Relaxed surfaces of AuMnMgTe6 (Pca21)

Miller indices refer to the conventional cell with roughly a = 7.0 Å, b = 7.0 Å, c = 20.8 Å. A slab's termination, or an adsorbate's site, needn't be the most stable one. Unless it was free, the lattice is the bulk crystal's, which may come from another functional.

A (001) slab (4 Au, 4 Mg, 4 Mn and 24 Te atoms), relaxed in RPBE with the first 22 atoms held:
36
Lattice="7.0413 0 0 0 7.0815 0 0 0 33.6619" pbc="T T F"
Te 6.064 2.729 10.783
Te 0.977 6.27 10.783
Mg 1.766 3.526 11.581
Mg 5.276 7.066 11.581
Te 2.518 0.774 12.522
Te 4.524 4.315 12.522
Te 6.127 0.816 14.387
Te 0.914 4.357 14.387
Mn 5.281 3.503 15.143
Mn 1.76 7.044 15.143
Te 2.623 2.642 15.855
Te 4.418 6.183 15.855
Te 6.077 2.748 17.807
Te 0.965 6.289 17.807
Au 1.705 3.52 18.687
Au 5.336 7.061 18.687
Te 2.603 0.814 19.397
Te 4.438 4.355 19.397
Te 6.064 0.812 21.43
Te 0.977 4.352 21.43
Mg 1.766 0.015 22.227
Mg 5.276 3.556 22.227
Te 6.166 1.098 7.125
Te 0.872 4.637 7.128
Au 1.605 0.22 8.087
Au 5.431 3.761 8.087
Te 2.641 2.883 8.49
Te 4.398 6.424 8.489
Te 2.557 2.75 23.081
Te 4.485 6.291 23.081
Te 6.118 2.854 25.247
Te 0.922 6.395 25.246
Mn 5.158 0.113 25.626
Mn 1.883 3.653 25.626
Te 2.662 1.089 26.632
Te 4.379 4.63 26.632

A (001) slab (4 Au, 4 Mg, 4 Mn and 24 Te atoms), relaxed in RPBE with the first 18 atoms held:
36
Lattice="7.0413 0 0 0 7.0815 0 0 0 33.6619" pbc="T T F"
Te 2.662 1.089 5.78
Te 4.379 4.63 5.78
Mn 5.158 0.113 6.786
Mn 1.883 3.653 6.786
Te 6.118 2.854 7.165
Te 0.922 6.395 7.166
Te 2.557 2.75 9.331
Te 4.485 6.291 9.331
Mg 1.766 0.015 10.185
Mg 5.276 3.556 10.185
Te 6.064 0.812 10.982
Te 0.977 4.352 10.982
Te 2.603 0.814 13.015
Te 4.438 4.355 13.015
Au 1.705 3.52 13.724
Au 5.336 7.061 13.724
Te 6.077 2.748 14.605
Te 0.965 6.289 14.605
Te 2.615 2.669 16.522
Te 4.427 6.21 16.522
Mn 5.287 3.515 17.249
Mn 1.754 7.056 17.249
Te 6.119 0.82 18.026
Te 0.923 4.361 18.026
Te 2.528 0.771 19.858
Te 4.514 4.311 19.858
Mg 1.795 3.49 20.899
Mg 5.246 7.031 20.899
Te 6.052 2.71 21.566
Te 0.99 6.251 21.566
Te 2.646 2.86 23.882
Te 4.395 6.401 23.882
Au 1.588 0.2 24.248
Au 5.453 3.741 24.248
Te 6.171 1.078 25.233
Te 0.87 4.619 25.233

A (001) slab with H added as an adsorbate (4 Au, 1 H, 4 Mg, 4 Mn and 24 Te atoms, net moment 1 μB), relaxed in RPBE with the first 18 atoms held:
37
Lattice="7.0413 0 0 0 7.0815 0 0 0 33.6619" pbc="T T F"
Te 6.166 1.098 5.875
Te 0.872 4.637 5.878
Au 1.605 0.22 6.837
Au 5.431 3.761 6.837
Te 2.641 2.883 7.24
Te 4.398 6.424 7.239
Te 6.064 2.729 9.533
Te 0.977 6.27 9.533
Mg 1.766 3.526 10.331
Mg 5.276 7.066 10.331
Te 2.518 0.774 11.272
Te 4.524 4.315 11.272
Te 6.127 0.816 13.137
Te 0.914 4.357 13.137
Mn 5.281 3.503 13.893
Mn 1.76 7.044 13.893
Te 2.623 2.642 14.605
Te 4.418 6.183 14.605
Te 0.963 6.291 16.544
Te 6.083 2.741 16.554
Au 1.755 3.51 17.414
Au 5.304 7.062 17.432
Te 2.585 0.802 18.163
Te 4.471 4.36 18.157
Te 6.077 0.832 20.186
Te 0.985 4.382 20.152
Mg 5.359 3.554 21.084
Mg 1.709 7.075 21.091
Te 2.575 2.756 21.786
Te 4.516 6.336 21.911
Te 6.108 2.798 23.967
Te 0.886 6.362 23.967
Mn 1.893 3.599 24.334
Mn 5.171 0.081 24.468
Te 4.382 4.59 25.349
Te 2.652 1.011 25.361
H 5.581 0.392 25.973

A (001) slab with CO added as an adsorbate (4 Au, 1 C, 4 Mg, 4 Mn, 1 O and 24 Te atoms, net moment 3.9 μB), relaxed in RPBE with the first 18 atoms held:
38
Lattice="7.0413 0 0 0 7.0815 0 0 0 33.6619" pbc="T T F"
Te 6.166 1.098 5.875
Te 0.872 4.637 5.878
Au 1.605 0.22 6.837
Au 5.431 3.761 6.837
Te 2.641 2.883 7.24
Te 4.398 6.424 7.239
Te 6.064 2.729 9.533
Te 0.977 6.27 9.533
Mg 1.766 3.526 10.331
Mg 5.276 7.066 10.331
Te 2.518 0.774 11.272
Te 4.524 4.315 11.272
Te 6.127 0.816 13.137
Te 0.914 4.357 13.137
Mn 5.281 3.503 13.893
Mn 1.76 7.044 13.893
Te 2.623 2.642 14.605
Te 4.418 6.183 14.605
Te 6.084 2.751 16.54
Te 0.957 6.279 16.557
Au 1.724 3.522 17.448
Au 5.292 7.041 17.413
Te 2.578 0.818 18.151
Te 4.444 4.329 18.157
Te 6.065 0.835 20.14
Te 0.974 4.36 20.192
Mg 1.704 0.028 21.06
Mg 5.308 3.514 21.062
Te 4.47 6.273 21.742
Te 2.483 2.814 22.008
Te 6.25 2.802 23.89
Te 0.959 6.191 23.891
Mn 5.124 0.024 24.295
Mn 1.787 3.619 24.541
Te 4.229 4.398 25.245
Te 2.58 1.083 25.279
C 1.334 3.989 26.239
O 1.022 4.217 27.341
